Relaxed surfaces of Sn2Te5 (C2/m)

Miller indices refer to the conventional cell with roughly a = 14.5 Å, b = 4.3 Å, c = 9.8 Å, beta = 123.3°. A slab's termination, or an adsorbate's site, needn't be the most stable one. Unless it was free, the lattice is the bulk crystal's, which may come from another functional.

A (10-1) slab (12 Sn and 30 Te atoms), relaxed in r2SCAN+rVV10:
42
Lattice="8.5761 0 0 0 11.8984 0 0 0 28.6871" pbc="T T F"
Te 6.391 7.098 7.472
Te 8.426 0.921 7.621
Te 2.101 8.226 7.923
Te 2.238 1.078 8.991
Sn 6.463 10.586 9.096
Te 6.397 1.524 9.39
Sn 4.463 7.277 9.514
Sn 8.307 7.321 9.54
Sn 2.168 10.324 9.799
Te 4.145 4.535 10.108
Te 0.087 4.572 10.103
Te 4.449 9.805 11.385
Te 8.4 9.981 11.375
Te 2.117 5.489 12.014
Te 6.414 5.61 12.056
Te 4.274 0.753 12.361
Te 0.037 0.862 12.441
Te 4.321 6.508 13.982
Te 8.496 6.539 13.96
Sn 8.569 3.703 14.243
Sn 4.291 3.666 14.274
Sn 2.151 0.529 14.444
Sn 6.43 0.566 14.413
Te 2.224 9.592 14.727
Te 6.399 9.623 14.705
Te 2.107 3.37 16.246
Te 6.447 3.48 16.326
Te 4.306 10.521 16.631
Te 0.027 10.642 16.673
Te 2.321 6.15 17.312
Te 6.271 6.325 17.302
Te 2.057 11.559 18.584
Te 6.575 11.596 18.579
Sn 8.552 5.807 18.888
Sn 2.413 8.809 19.147
Sn 6.257 8.854 19.173
Te 4.323 2.708 19.297
Sn 4.257 5.545 19.592
Te 8.482 3.154 19.696
Te 0.043 7.905 20.764
Te 2.294 3.311 21.066
Te 4.329 9.033 21.215

A (31-4) slab (10 Sn and 25 Te atoms), relaxed in r2SCAN+rVV10:
35
Lattice="9.6616 0 0 -3.767 12.0735 0 0 0 26.5727" pbc="T T F"
Te 4.849 9.588 7.18
Sn -2.568 10.865 8.366
Te 0.017 1.439 8.585
Te 3.17 2.202 9.252
Te 5.856 3.151 9.441
Te 2.514 6.586 9.482
Sn 4.34 8.863 9.778
Sn 4.796 5.357 10.663
Te 2.984 11.231 10.706
Te 6.62 7.442 11.023
Te 5.797 11.959 10.955
Te -1.059 5.09 11.329
Te 3.099 0.57 11.513
Sn 1.317 6.527 12.183
Sn 1.572 2.861 12.396
Te 0.138 9.025 12.733
Te 3.813 4.636 13.241
Te 6.033 2.61 13.331
Te 3.04 9.66 13.286
Te 5.941 10.295 13.84
Sn 8.274 4.385 14.177
Sn 8.53 0.719 14.39
Te 6.748 6.676 15.06
Te 1.244 2.156 15.244
Te -0.541 11.877 15.55
Te 0.282 7.361 15.618
Sn 5.05 1.889 15.91
Te 3.096 8.089 15.867
Sn 1.74 10.457 16.795
Te 7.333 0.66 17.091
Te 3.991 4.096 17.132
Te 6.677 5.045 17.321
Te 0.168 5.807 17.987
Sn -1.014 8.455 18.207
Te 1.23 9.731 19.393

A (31-3) slab (10 Sn and 25 Te atoms), relaxed in r2SCAN+rVV10 with the first 11 atoms held:
35
Lattice="9.6616 0 0 3.0398 9.8856 0 0 0 26.3644" pbc="T T F"
Sn 1.608 3.156 11.175
Te 3.935 4.964 11.528
Te 5.912 3.009 12.271
Sn 8.238 4.817 12.624
Te 6.874 7.287 12.947
Te 9.847 7.973 13.182
Te 3.158 8.659 13.418
Sn 8.415 1.244 13.741
Te 1.08 3.052 14.094
Te 3.057 1.097 14.836
Sn 5.383 2.905 15.189
Te 2.412 6.494 7.478
Te 9.525 1.161 7.798
Sn 4.288 8.606 8.073
Te 3.419 1.676 8.37
Te 6.13 2.365 8.353
Sn 4.797 4.925 8.681
Te 6.793 7.045 8.858
Te 8.609 4.942 9.684
Sn 11.029 6.517 10.182
Te 9.76 9.106 10.288
Te 12.582 9.861 10.488
Te 3.089 0.698 10.973
Te 3.903 5.363 15.392
Te 7.111 6.086 15.876
Te 9.933 6.84 16.077
Sn 8.664 9.43 16.183
Te 8.045 1.119 16.68
Te 3.238 8.902 17.506
Sn 2.195 1.136 17.683
Te 10.524 3.696 18.012
Te 3.573 4.385 17.994
Sn 5.744 7.341 18.292
Te 7.128 4.9 18.567
Te 7.62 9.453 18.886

A (510) slab (12 Sn and 30 Te atoms), relaxed in r2SCAN+rVV10:
42
Lattice="9.6727 0 0 -4.1323 12.2401 0 0 0 29.2249" pbc="T T F"
Sn 2.322 10.362 7.529
Te 4.619 11.805 8.468
Sn 6.802 1.603 9.135
Te 2.509 1.27 9.534
Te 2.071 8.445 9.651
Te 0.555 10.737 9.953
Te -0.886 3.419 10.323
Te 5.358 10.054 11.026
Sn 6.771 5.428 11.17
Te 2.439 5.145 11.407
Te 4.106 2.71 11.511
Te 6.14 0.226 11.611
Sn 1.372 0.021 11.693
Te -0.829 7.125 12.351
Te -0.374 2.095 12.814
Sn -2.797 8.915 13.224
Te 6.032 4.085 13.62
Te 2.326 8.953 13.562
Te 4.312 6.446 13.71
Sn 1.841 3.905 13.83
Te -1.231 11.275 13.954
Te -0.177 5.557 15.271
Sn 0.883 0.686 15.395
Te 3.952 10.386 15.515
Te 6.365 0.506 15.605
Te 5.939 7.879 15.663
Sn 1.389 7.916 16
Te 3.098 2.497 16.41
Te -0.579 9.706 16.874
Sn 1.352 4.57 17.532
Te 6.257 4.365 17.614
Te 8.291 1.881 17.714
Te -3.847 11.687 17.818
Sn 1.494 11.403 18.055
Te 2.907 6.777 18.199
Te 3.611 1.172 18.902
Te -1.963 6.094 19.272
Te 6.194 8.387 19.574
Te 0.215 3.321 19.691
Sn 5.595 2.988 20.089
Te 3.645 5.027 20.757
Sn 5.942 6.47 21.696

A (510) slab (18 Sn and 45 Te atoms), relaxed in r2SCAN+rVV10:
63
Lattice="9.6727 0 0 -4.1323 12.2401 0 0 0 35.4335" pbc="T T F"
Sn 2.206 10.345 7.537
Te 4.58 11.743 8.446
Sn 6.791 1.627 9.157
Te 2.463 1.38 9.464
Te 1.904 8.474 9.665
Te 0.45 10.836 9.934
Te -0.914 3.403 10.391
Te 5.366 10.253 10.856
Sn 6.707 5.365 11.189
Te 4.098 2.757 11.446
Te 2.454 5.193 11.404
Te 6.112 0.25 11.601
Sn 1.591 0.052 11.756
Te -0.886 7.108 12.443
Te -0.323 2.031 12.864
Sn -2.944 8.979 13.277
Te 2.407 9.034 13.485
Te 5.989 4.083 13.64
Te 4.239 6.466 13.653
Sn 1.772 3.943 13.849
Te -1.073 11.068 14.252
Te -0.293 5.789 14.94
Sn 1.042 0.633 15.437
Te 6.492 0.558 15.57
Te 4.08 10.302 15.575
Te 5.91 7.821 15.74
Sn 1.676 7.812 15.943
Te 3.136 2.476 16.458
Te -0.477 9.664 16.8
Sn 1.175 4.423 17.518
Te 6.495 4.3 17.612
Te 8.265 1.809 17.717
Te -3.771 11.558 17.822
Sn 1.549 11.435 17.915
Te 3.201 6.195 18.633
Te 3.72 1.142 18.976
Sn 1.049 8.046 19.49
Te 6.487 8.037 19.693
Te 0.364 3.06 19.864
Te -1.356 5.556 19.858
Sn 5.815 2.985 19.997
Te 3.018 10.069 20.494
Te 3.797 4.79 21.181
Sn 0.952 11.916 21.584
Te -1.514 9.392 21.781
Te -3.264 11.776 21.793
Te 0.318 6.824 21.949
Sn 5.668 6.879 22.157
Te 7.179 1.587 22.57
Te 3.61 8.75 22.99
Sn 5.266 3.566 23.677
Te 0.744 3.368 23.832
Te 2.759 0.861 23.988
Te 0.271 10.665 24.029
Sn 5.69 10.493 24.245
Te 7.031 5.605 24.577
Te 7.77 0.215 25.043
Te 2.274 5.023 25.5
Te 0.821 7.384 25.768
Te 4.393 2.238 25.969
Sn 0.066 1.991 26.277
Te 7.817 4.115 26.987
Sn 0.518 5.513 27.896

A (111) slab (16 Sn and 40 Te atoms), relaxed in r2SCAN+rVV10:
56
Lattice="10.3424 0 0 4.9879 14.1916 0 0 0 27.635" pbc="T T F"
Sn 6.029 6.425 7.391
Sn 8.963 13.951 7.748
Te 15.212 13.918 7.77
Te 8.196 4.614 8.164
Te 10.903 11.871 8.185
Te 6.858 12.096 8.42
Te 0.971 2.1 8.694
Te 3.419 9.361 8.651
Te 3.933 5.078 8.768
Te 9.24 8.913 9.499
Te 6.999 1.843 9.752
Te 4.968 7.368 10.048
Sn 8.713 6.274 10.277
Sn 11.841 8.241 10.322
Sn 11.505 13.341 10.45
Te 2.939 0.226 10.629
Sn 9.579 1.129 10.802
Te 11.229 5.404 11.402
Te 13.763 12.161 11.697
Te 3.774 2.6 12.038
Te 6.331 9.88 11.964
Te 9.39 12.45 12.112
Te 6.806 5.583 12.174
Te 12.189 9.911 12.741
Te 9.806 3.217 12.944
Te 7.711 7.947 13.595
Sn 4.43 8.617 13.658
Sn 1.736 1.571 13.752
Sn 11.425 6.958 13.883
Te 5.451 0.582 14.039
Sn 13.719 14.104 13.977
Te 3.355 5.312 14.691
Te 5.96 12.81 14.894
Te 6.355 2.947 15.461
Te 8.759 10.271 15.523
Te 9.387 5.929 15.597
Te 11.818 12.841 15.671
Te 4.386 10.56 15.938
Te 1.932 3.126 16.233
Sn 3.583 7.4 16.833
Te 10.222 8.304 17.006
Sn 6.644 9.379 17.185
Sn 1.32 0.288 17.312
Sn 4.448 2.255 17.358
Te 8.193 1.161 17.587
Te 6.162 6.687 17.883
Te 8.909 13.807 18.136
Te 9.228 3.451 18.867
Te 12.19 6.429 18.941
Te 14.73 13.36 18.984
Te 11.291 10.625 19.215
Te 7.246 10.85 19.45
Te 4.965 3.916 19.471
Sn 9.187 8.77 19.887
Te 13.279 8.803 19.865
Sn 7.132 2.105 20.244

A (51-4) slab (12 Sn and 30 Te atoms), relaxed in r2SCAN+rVV10 with the first 20 atoms held:
42
Lattice="10.3424 0 0 4.8359 11.6865 0 0 0 27.205" pbc="T T F"
Te 12.117 4.723 11.194
Sn 8.325 11.214 11.24
Te 6.365 9.163 11.371
Te 6.146 5.2 11.78
Sn 4.186 3.149 11.91
Te 10.737 9.641 11.956
Te 7.676 2.677 12.589
Te 9.45 7.4 13.222
Sn 11.165 2.205 13.268
Te 9.205 0.153 13.398
Te 3.479 7.877 13.807
Sn 11.862 5.826 13.937
Te 3.235 0.631 13.983
Te 5.009 5.354 14.616
Te 6.783 10.077 15.249
Sn 8.498 4.882 15.295
Te 6.538 2.83 15.425
Te 11.155 10.554 15.834
Te 10.91 3.308 16.011
Sn 9.195 8.503 15.965
Te 11.586 10.403 7.729
Te 5.855 11.631 7.677
Sn 4.019 9.626 8.414
Te 7.468 8.832 8.816
Te 4.51 2.545 9.101
Te 9.073 6.541 9.161
Sn 11.183 8.258 9.51
Te 8.696 2.42 9.65
Te 3.217 6.852 9.831
Sn 6.41 0.705 10.037
Te 10.255 0.143 10.408
Te 12.771 7.888 16.797
Sn 6.275 7.326 17.168
Te 9.468 1.178 17.374
Te 3.988 5.611 17.555
Sn 6.338 11.459 17.695
Te 3.612 1.49 18.044
Te 8.174 5.485 18.104
Te 10.052 10.885 18.389
Sn 13.501 10.091 18.791
Te 11.666 8.086 19.528
Te 5.934 9.314 19.476

A (001) slab (8 Sn and 20 Te atoms), relaxed in r2SCAN+rVV10:
28
Lattice="7.5213 0 0 2.4447 8.2203 0 0 0 30.132" pbc="T T F"
Te 3.296 8.003 6.961
Te 2.812 1.47 7.905
Te 3.904 5.483 7.879
Sn 0.816 1.95 9.839
Sn 2.052 6.125 9.901
Te 6.339 7.068 10.543
Te 4.978 2.992 10.595
Te 3.789 7.828 11.612
Te 2.399 3.749 11.679
Sn 5.642 0.581 12.189
Sn 6.827 4.677 12.178
Te 3.931 1.061 14.407
Te 5.157 5.18 14.405
Te 6.518 2.531 15.078
Te 7.777 6.638 15.054
Te 1.618 3.99 15.727
Te 2.843 8.109 15.725
Sn 6.209 0.369 17.942
Sn 7.469 4.492 17.954
Te 2.986 1.341 18.52
Te 4.375 5.421 18.453
Te 9.318 6.178 19.537
Te 7.956 2.101 19.589
Sn 4.722 3.045 20.231
Sn 5.959 7.22 20.293
Te 3.962 7.7 22.227
Te 2.871 3.686 22.253
Te 3.478 1.167 23.171

A (11-1) slab (16 Sn and 40 Te atoms), relaxed in r2SCAN+rVV10:
56
Lattice="8.3779 0 0 1.7679 14.9384 0 0 0 29.9423" pbc="T T F"
Te 0.237 0.157 7.568
Te 7.693 2.723 8.153
Te 8.78 10.116 8.201
Sn 6.421 8.599 8.298
Te 5.037 5.581 8.693
Sn 5.41 1.19 8.943
Te 5.99 13.063 9.012
Te 4.458 10.682 9.14
Te 3.493 3.328 9.415
Te 0.759 6.103 9.786
Sn 3.218 7.498 9.791
Te 1.703 13.651 9.926
Sn 2.444 0.058 10.196
Te 8.299 8.708 10.637
Te 7.32 1.6 11.352
Sn 5.013 10.021 11.939
Te 7.365 11.567 12.174
Sn 4.044 2.717 12.295
Te 6.51 4.169 12.259
Te 3.876 7.017 12.709
Te 3.117 12.018 13.092
Te 4.763 14.369 13.084
Te 2.22 4.743 13.34
Te 7.868 7.481 13.702
Te 7.057 0.032 13.772
Sn 1.931 8.924 13.841
Sn 1.128 1.509 14.053
Te 7.12 10.103 14.677
Te 6.131 2.809 15.265
Sn 3.744 11.404 15.889
Sn 2.942 3.989 16.102
Te 5.383 5.431 16.241
Te 6.194 12.88 16.171
Te 2.652 8.169 16.602
Te 1.755 0.894 16.85
Te 1.877 13.481 16.858
Te 0.996 5.895 17.233
Sn 9.206 10.195 17.647
Te 6.74 8.743 17.683
Te 5.885 1.345 17.768
Sn 8.237 2.892 18.004
Te 5.93 11.313 18.59
Te 4.951 4.205 19.305
Sn 2.429 12.854 19.746
Te 4.938 14.2 20.016
Sn 1.654 5.414 20.151
Te 4.113 6.809 20.157
Te 1.379 9.584 20.527
Te 0.414 2.23 20.802
Te 9.028 14.787 20.93
Sn 7.84 11.722 20.999
Te 8.213 7.331 21.249
Sn 6.829 4.313 21.644
Te 4.471 2.796 21.741
Te 5.557 10.19 21.79
Te 4.636 12.755 22.375

A (11-2) slab (8 Sn and 20 Te atoms), relaxed in r2SCAN+rVV10:
28
Lattice="7.5213 0 0 0.2377 10.3397 0 0 0 25.0904" pbc="T T F"
Te 3.946 4.275 7.172
Te 6.188 7.311 7.79
Te 3.688 8.621 7.835
Te 1.838 2.627 7.872
Sn 0.59 9.552 8.043
Sn 2.129 6.219 8.138
Te 6.016 1.316 8.503
Te 2.644 1.504 10.295
Sn 6.898 6.83 10.602
Te 7.056 0.08 10.836
Te 5.198 4.46 10.932
Te 2.686 5.834 11.075
Sn 0.874 3.521 11.238
Te 5.103 8.804 11.652
Te 1.671 9.236 13.438
Sn 5.663 4.179 13.852
Te 3.851 1.866 14.016
Te 1.339 3.24 14.158
Te 7.002 7.62 14.254
Sn 7.16 0.87 14.489
Te 3.892 6.196 14.796
Te 0.521 6.384 16.587
Sn 4.407 1.482 16.952
Sn 6.185 8.488 17.048
Te 4.699 5.073 17.218
Te 0.348 0.39 17.3
Te 3.087 9.419 17.255
Te 2.59 3.425 17.918

A (11-2) slab (12 Sn and 30 Te atoms), relaxed in r2SCAN+rVV10:
42
Lattice="7.5213 0 0 0.2377 10.3397 0 0 0 31.3918" pbc="T T F"
Te 3.929 4.26 7.196
Te 6.174 7.299 7.782
Te 3.674 8.613 7.835
Te 1.805 2.633 7.907
Sn 0.558 9.541 7.992
Sn 2.101 6.215 8.123
Te 6.009 1.314 8.497
Te 2.611 1.493 10.323
Sn 6.871 6.812 10.617
Te 7.106 0.055 10.815
Te 5.133 4.463 10.936
Te 2.63 5.837 11.07
Sn 0.844 3.517 11.282
Te 5.079 8.816 11.613
Te 1.6 9.172 13.388
Sn 5.673 4.244 13.827
Te 3.862 1.884 14.069
Te 6.722 7.666 14.144
Te 1.316 3.225 14.21
Sn 7.132 0.806 14.45
Te 3.911 6.229 14.829
Te 0.419 6.532 16.563
Sn 4.482 1.615 16.942
Te 5.129 5.095 17.247
Te 3.013 9.536 17.182
Te 0.23 0.538 17.322
Sn 6.178 8.517 17.564
Te 2.73 3.589 18.004
Te 6.772 3.945 19.779
Sn 3.485 9.244 20.11
Te 1.699 6.924 20.322
Te 6.718 8.298 20.456
Te 4.507 2.367 20.577
Sn 4.98 5.949 20.775
Te 1.481 0.929 21.069
Te 5.604 1.108 22.895
Sn 2.229 6.546 23.268
Sn 3.771 3.22 23.4
Te 2.524 10.128 23.484
Te 0.655 4.148 23.556
Te 5.677 5.462 23.609
Te 0.401 8.501 24.196

A (51-2) slab (10 Sn and 25 Te atoms), relaxed in r2SCAN+rVV10:
35
Lattice="8.3779 0 0 4.1761 12.2252 0 0 0 26.0208" pbc="T T F"
Te 7.351 7.911 7.104
Sn 6.603 10.695 7.241
Te 8.927 4.319 7.579
Te 8.472 0.944 8.645
Te 4.217 10.406 8.784
Te 5.801 6.965 9.157
Sn 6.825 4.182 9.398
Sn 3.635 1.911 9.573
Te 8.409 11.275 9.603
Te 9.896 7.762 10.066
Te 9.647 4.841 10.367
Te 1.198 1.691 11.108
Sn 7.485 7.495 11.544
Te 6.833 10.352 11.751
Te 5.336 2.481 11.972
Sn 4.488 5.347 12.036
Te 11.13 11.092 12.56
Te 10.786 8.087 13.01
Te 2.064 5.081 13.46
Te 3.682 1.467 14.048
Sn 8.706 10.826 13.984
Te 6.362 5.821 14.269
Sn 5.709 8.678 14.476
Te 7.82 2.257 14.912
Te 11.925 11.332 15.654
Te 3.298 8.411 15.955
Sn 5.383 2.037 16.448
Te 4.785 4.898 16.418
Sn 6.369 11.992 16.622
Te 7.393 9.208 16.864
Te 8.977 5.767 17.237
Te 8.924 3.004 17.375
Te 4.268 11.855 18.441
Sn 6.592 5.479 18.779
Te 5.843 8.262 18.917
